Relaxed structures from a DFT study of these cases:
- bis(cyclopentadienyl)dimethylhafnium adsorbed on a full inhibitor layer of aniline (bound by aniline → C6H6N* + ½ H2; 2.0 per nm²) on bare W(110)
- the reaction [C6H5N]H* + HfCp2Me2 → [C6H5N]Hf(C5H5)2Me* + CH4 (HfCp2Me2 = bis(cyclopentadienyl)dimethylhafnium) at a full inhibitor layer of aniline (bound by aniline → C6H6N* + ½ H2; 2.0 per nm²) on bare W(110)
- the reaction HfCp2Me2 → Hf(C5H5)2Me* + Me* (HfCp2Me2 = bis(cyclopentadienyl)dimethylhafnium) at a full inhibitor layer of aniline (bound by aniline → C6H6N* + ½ H2; 2.0 per nm²) on bare W(110)
- bis(cyclopentadienyl)dimethylhafnium adsorbed on a full inhibitor layer of aniline (bound by aniline → C6H6N* + ½ H2; 2.0 per nm²), less one molecule per cell, on bare W(110)
- the reaction HfCp2Me2 → Hf(C5H5)2Me* + Me* (HfCp2Me2 = bis(cyclopentadienyl)dimethylhafnium) at a full inhibitor layer of aniline (bound by aniline → C6H6N* + ½ H2; 2.0 per nm²), less one molecule per cell, on bare W(110)

They can include metastable forms and reference structures, such as a clean host or a free molecule. Learned potentials proposed many of the starting structures, and made any amorphous part.

A slab (C24H28HfN2W84), relaxed in r2SCAN+rVV10 with the first 42 atoms held:
139
Lattice="12.9382 0 0 -5.9863 11.47 0 0 0 27.5" pbc="T T F"
W 3.862 0.273 6
W 11.586 0.819 6
W 6.373 1.365 6
W 1.159 1.912 6
W 8.883 2.458 6
W 3.669 3.004 6
W -1.545 3.55 6
W 6.179 4.096 6
W 0.965 4.643 6
W 8.69 5.189 6
W 3.476 5.735 6
W -1.738 6.281 6
W 5.986 6.827 6
W 0.772 7.374 6
W 8.497 7.92 6
W 3.283 8.466 6
W -1.931 9.012 6
W 5.793 9.558 6
W 0.579 10.104 6
W -4.635 10.651 6
W 3.09 11.197 6
W 0 0 8.235
W 7.724 0.546 8.235
W 2.51 1.092 8.235
W 10.235 1.639 8.235
W 5.021 2.185 8.235
W -0.193 2.731 8.235
W 7.531 3.277 8.235
W 2.317 3.823 8.235
W 10.042 4.37 8.235
W 4.828 4.916 8.235
W -0.386 5.462 8.235
W 7.338 6.008 8.235
W 2.124 6.554 8.235
W -3.09 7.101 8.235
W 4.635 7.647 8.235
W -0.579 8.193 8.235
W 7.145 8.739 8.235
W 1.931 9.285 8.235
W -3.283 9.832 8.235
W 4.441 10.378 8.235
W -0.772 10.924 8.235
W 8.866 2.484 10.446
W 0.938 4.633 10.444
W 0.781 7.382 10.431
W 3.86 0.269 10.506
W 11.59 0.828 10.478
W 6.369 1.334 10.452
W 1.17 1.907 10.508
W 3.683 3.009 10.509
W -1.571 3.541 10.466
W 6.18 4.083 10.467
W 8.69 5.205 10.459
W 3.469 5.732 10.479
W -1.743 6.285 10.466
W 5.97 6.818 10.485
W 8.502 7.933 10.476
W 3.298 8.482 10.481
W -1.923 9.021 10.471
W 5.802 9.576 10.497
W 0.59 10.083 10.457
W -4.633 10.665 10.463
W 3.1 11.205 10.468
W 7.495 3.268 12.529
W 7.705 0.542 12.599
W -0.434 5.423 12.566
W 7.375 6.017 12.638
W 2.092 6.591 12.587
W -3.116 7.075 12.645
W 7.17 8.701 12.608
W 1.981 9.304 12.608
W 2.546 1.078 12.686
W 10.177 1.658 12.672
W 5.029 2.146 12.694
W 2.217 3.941 12.726
W 10.085 4.412 12.723
W 4.672 7.632 12.673
W -0.535 8.143 12.679
W -3.257 9.831 12.71
W 4.462 10.389 12.716
W -0.677 10.893 12.732
W -0.187 2.729 12.755
W 4.943 4.89 12.793
W -5.944 11.455 12.752
N 3.736 1.883 14.384
N 9.993 3.089 14.429
C -2.296 8.379 14.513
C 3.77 3.293 14.628
C 2.647 5.471 14.564
C 4.036 6.073 14.556
C 10.968 2.104 14.699
C -0.172 9.407 14.709
C 10.47 0.733 14.778
C 2.523 4.018 14.834
H 4.094 7.146 14.841
H -3.032 7.622 14.84
C -0.846 8.101 14.82
C -2.573 9.866 14.797
C 5.481 11.125 14.752
C 0.344 1.344 14.939
C -0.569 2.471 14.906
H 9.126 2.903 14.926
C -1.181 10.498 14.864
C 5.044 3.884 14.972
C 5.161 5.286 15.031
C 6.871 11.455 14.988
H 1.881 6.066 15.08
H 0.83 9.54 15.106
H 5.173 10.148 15.135
H 4.051 1.315 15.166
H 9.545 0.556 15.32
H 1.356 1.543 15.275
H 5.861 3.243 15.287
H -0.472 7.226 15.339
H 6.045 5.768 15.432
H -5.41 10.714 15.424
H -0.355 3.337 15.525
H -3.352 10.17 15.507
H -0.957 11.325 15.529
H 1.828 3.661 15.589
H -2.474 6.008 16.463
H 8.379 7.692 16.584
Hf -1.729 9.06 16.887
C -2.642 6.75 17.233
C -3.745 7.641 17.297
H 0.988 8.313 17.438
H 0.856 10.069 17.362
H 4.413 0.39 17.487
H -3.28 11.419 17.556
C 0.35 9.162 17.714
C -2.268 11.066 17.79
C -1.81 7.008 18.346
C -3.592 8.44 18.452
H -0.878 6.513 18.572
H -4.258 9.226 18.774
H 0.34 9.206 18.808
H -2.211 11.016 18.883
C -2.395 8.054 19.095
H -1.98 8.505 19.983

A slab (C24H28HfN2W84), relaxed in r2SCAN+rVV10 with the first 42 atoms held:
139
Lattice="12.9382 0 0 -5.9863 11.47 0 0 0 27.5" pbc="T T F"
W 3.862 0.273 6
W 11.586 0.819 6
W 6.373 1.365 6
W 1.159 1.912 6
W 8.883 2.458 6
W 3.669 3.004 6
W -1.545 3.55 6
W 6.179 4.096 6
W 0.965 4.643 6
W 8.69 5.189 6
W 3.476 5.735 6
W -1.738 6.281 6
W 5.986 6.827 6
W 0.772 7.374 6
W 8.497 7.92 6
W 3.283 8.466 6
W -1.931 9.012 6
W 5.793 9.558 6
W 0.579 10.104 6
W -4.635 10.651 6
W 3.09 11.197 6
W 0 0 8.235
W 7.724 0.546 8.235
W 2.51 1.092 8.235
W 10.235 1.639 8.235
W 5.021 2.185 8.235
W -0.193 2.731 8.235
W 7.531 3.277 8.235
W 2.317 3.823 8.235
W 10.042 4.37 8.235
W 4.828 4.916 8.235
W -0.386 5.462 8.235
W 7.338 6.008 8.235
W 2.124 6.554 8.235
W -3.09 7.101 8.235
W 4.635 7.647 8.235
W -0.579 8.193 8.235
W 7.145 8.739 8.235
W 1.931 9.285 8.235
W -3.283 9.832 8.235
W 4.441 10.378 8.235
W -0.772 10.924 8.235
W 6.37 1.334 10.45
W 8.865 2.484 10.445
W 0.938 4.632 10.444
W 0.781 7.382 10.43
W 3.86 0.27 10.505
W 11.59 0.828 10.478
W 1.17 1.907 10.509
W 3.683 3.009 10.508
W -1.572 3.541 10.467
W 6.178 4.083 10.468
W 8.689 5.206 10.457
W 3.468 5.731 10.478
W -1.743 6.285 10.466
W 5.969 6.818 10.486
W 8.502 7.933 10.477
W 3.298 8.483 10.482
W -1.922 9.022 10.471
W 5.802 9.576 10.499
W 0.59 10.083 10.458
W -4.631 10.667 10.463
W 3.1 11.205 10.467
W 7.494 3.27 12.529
W 7.704 0.543 12.598
W -0.435 5.421 12.563
W 7.373 6.018 12.639
W 2.093 6.592 12.586
W -3.115 7.071 12.643
W 7.17 8.701 12.609
W 1.984 9.303 12.609
W 2.547 1.078 12.687
W 10.173 1.66 12.669
W 5.03 2.145 12.691
W 2.214 3.942 12.726
W 10.084 4.413 12.722
W 4.673 7.634 12.674
W -0.537 8.142 12.682
W -3.257 9.834 12.712
W 4.461 10.39 12.719
W -0.677 10.894 12.731
W -0.19 2.728 12.756
W 4.942 4.889 12.798
W -5.944 11.454 12.75
N 3.74 1.889 14.383
N 10 3.089 14.429
C -2.27 8.361 14.495
C 3.77 3.3 14.626
C 2.637 5.472 14.566
C 4.025 6.077 14.556
C 10.978 2.103 14.69
C -0.163 9.416 14.713
C 5.486 11.121 14.741
C 10.475 0.73 14.768
C 2.52 4.017 14.833
H 4.08 7.152 14.838
H -3 7.588 14.808
C -0.819 8.1 14.821
C -2.573 9.839 14.8
C 0.35 1.337 14.94
C -0.562 2.466 14.907
H 9.136 2.9 14.93
C -1.192 10.49 14.865
C 5.041 3.895 14.978
C 5.152 5.296 15.037
C 6.876 11.448 14.986
H 1.871 6.062 15.086
H 0.838 9.563 15.105
H 5.176 10.143 15.122
H 4.05 1.324 15.17
H 9.556 0.556 15.323
H 1.36 1.533 15.28
H 5.858 3.255 15.293
H -0.436 7.227 15.336
H 6.033 5.782 15.439
H -5.406 10.705 15.419
H -0.349 3.33 15.53
H -3.354 10.119 15.518
H -0.983 11.329 15.519
H 1.828 3.656 15.589
H -2.477 5.984 16.421
H 8.389 7.684 16.529
Hf -1.715 9.023 16.885
C -2.65 6.719 17.197
C -3.747 7.619 17.254
H 1.002 8.239 17.411
H 0.873 9.996 17.384
H 4.532 0.318 17.55
H -3.184 11.441 17.512
C 0.366 9.081 17.712
C -2.207 11.032 17.805
C -1.833 6.96 18.324
C -3.603 8.407 18.418
H -0.908 6.454 18.559
H -4.266 9.197 18.736
H 0.36 9.095 18.807
H -2.219 10.971 18.898
C -2.418 8.005 19.074
H -2.012 8.443 19.972

A slab (C24H28HfN2W84), relaxed in r2SCAN+rVV10 with the first 42 atoms held:
139
Lattice="12.9382 0 0 -5.9863 11.47 0 0 0 27.5" pbc="T T F"
W 3.862 0.273 6
W 11.586 0.819 6
W 6.373 1.365 6
W 1.159 1.912 6
W 8.883 2.458 6
W 3.669 3.004 6
W -1.545 3.55 6
W 6.179 4.096 6
W 0.965 4.643 6
W 8.69 5.189 6
W 3.476 5.735 6
W -1.738 6.281 6
W 5.986 6.827 6
W 0.772 7.374 6
W 8.497 7.92 6
W 3.283 8.466 6
W -1.931 9.012 6
W 5.793 9.558 6
W 0.579 10.104 6
W -4.635 10.651 6
W 3.09 11.197 6
W 0 0 8.235
W 7.724 0.546 8.235
W 2.51 1.092 8.235
W 10.235 1.639 8.235
W 5.021 2.185 8.235
W -0.193 2.731 8.235
W 7.531 3.277 8.235
W 2.317 3.823 8.235
W 10.042 4.37 8.235
W 4.828 4.916 8.235
W -0.386 5.462 8.235
W 7.338 6.008 8.235
W 2.124 6.554 8.235
W -3.09 7.101 8.235
W 4.635 7.647 8.235
W -0.579 8.193 8.235
W 7.145 8.739 8.235
W 1.931 9.285 8.235
W -3.283 9.832 8.235
W 4.441 10.378 8.235
W -0.772 10.924 8.235
W 6.375 1.333 10.44
W 8.87 2.476 10.439
W 0.937 4.634 10.448
W 0.778 7.388 10.444
W 3.859 0.272 10.494
W 11.596 0.832 10.475
W 1.172 1.902 10.507
W 3.676 3.014 10.507
W -1.569 3.545 10.469
W 6.181 4.078 10.457
W 8.698 5.208 10.465
W 3.464 5.725 10.483
W -1.741 6.292 10.477
W 5.969 6.816 10.482
W 8.497 7.911 10.476
W 3.295 8.471 10.47
W -1.953 9.011 10.483
W 5.789 9.578 10.486
W 0.567 10.079 10.466
W -4.633 10.648 10.491
W 3.095 11.203 10.472
W 7.497 3.241 12.534
W 7.704 0.533 12.592
W -0.446 5.429 12.582
W 7.366 5.947 12.605
W 2.088 6.547 12.604
W 4.686 7.632 12.649
W 7.162 8.665 12.62
W 1.994 9.335 12.624
W 2.557 1.052 12.7
W 10.168 1.656 12.674
W 5.044 2.145 12.656
W 2.216 3.925 12.728
W 10.073 4.409 12.701
W -3.065 7.113 12.744
W -0.512 8.154 12.729
W -3.27 9.827 12.678
W 4.475 10.382 12.703
W -0.756 10.843 12.669
W -0.192 2.736 12.755
W 4.942 4.877 12.795
W -5.955 11.468 12.762
N 3.809 1.883 14.363
N 9.975 3.095 14.421
C 0.995 8.214 14.383
C -4.267 8.562 14.388
H 5.555 0.159 14.5
H 1.868 9.027 14.507
C 3.845 3.287 14.598
C 2.658 5.423 14.634
C 4.037 6.051 14.564
H 7.53 8.511 14.583
C 10.956 2.116 14.698
H 1.493 7.282 14.662
C 5.482 11.138 14.733
C 10.463 0.743 14.775
C 2.582 3.959 14.825
H 4.087 7.131 14.829
H -3.946 7.564 14.769
C 0.336 1.373 14.915
C -0.585 2.494 14.907
H 9.108 2.906 14.918
C 12.862 0.005 14.972
C 5.101 3.894 14.975
C 5.192 5.296 15.032
H -3.941 9.286 15.144
H 5.183 10.159 15.118
H 4.141 1.338 15.153
H 9.541 0.557 15.322
H 1.346 1.578 15.253
H 5.933 3.262 15.273
H -0.216 5.464 15.289
H -2.856 5.753 15.335
H 1.969 5.886 15.339
C -0.793 10.906 15.292
H 6.069 5.796 15.426
H -3.019 11.058 15.411
Hf -1.149 8.509 15.538
H 0.757 8.493 15.537
H -5.415 10.757 15.459
H -0.377 3.339 15.556
H 1.925 3.569 15.601
C -2.092 10.788 15.896
C -0.773 6.045 16.015
C -2.169 6.206 16.036
H 1.227 10.576 16.156
C 0.154 10.528 16.286
C -0.227 6.781 17.104
C -2.503 7.045 17.126
C -1.924 10.323 17.214
H 0.814 6.822 17.391
H -3.5 7.343 17.416
C -0.542 10.173 17.456
C -1.307 7.359 17.81
H -2.72 10.102 17.911
H -0.085 9.832 18.372
H -1.234 7.948 18.708
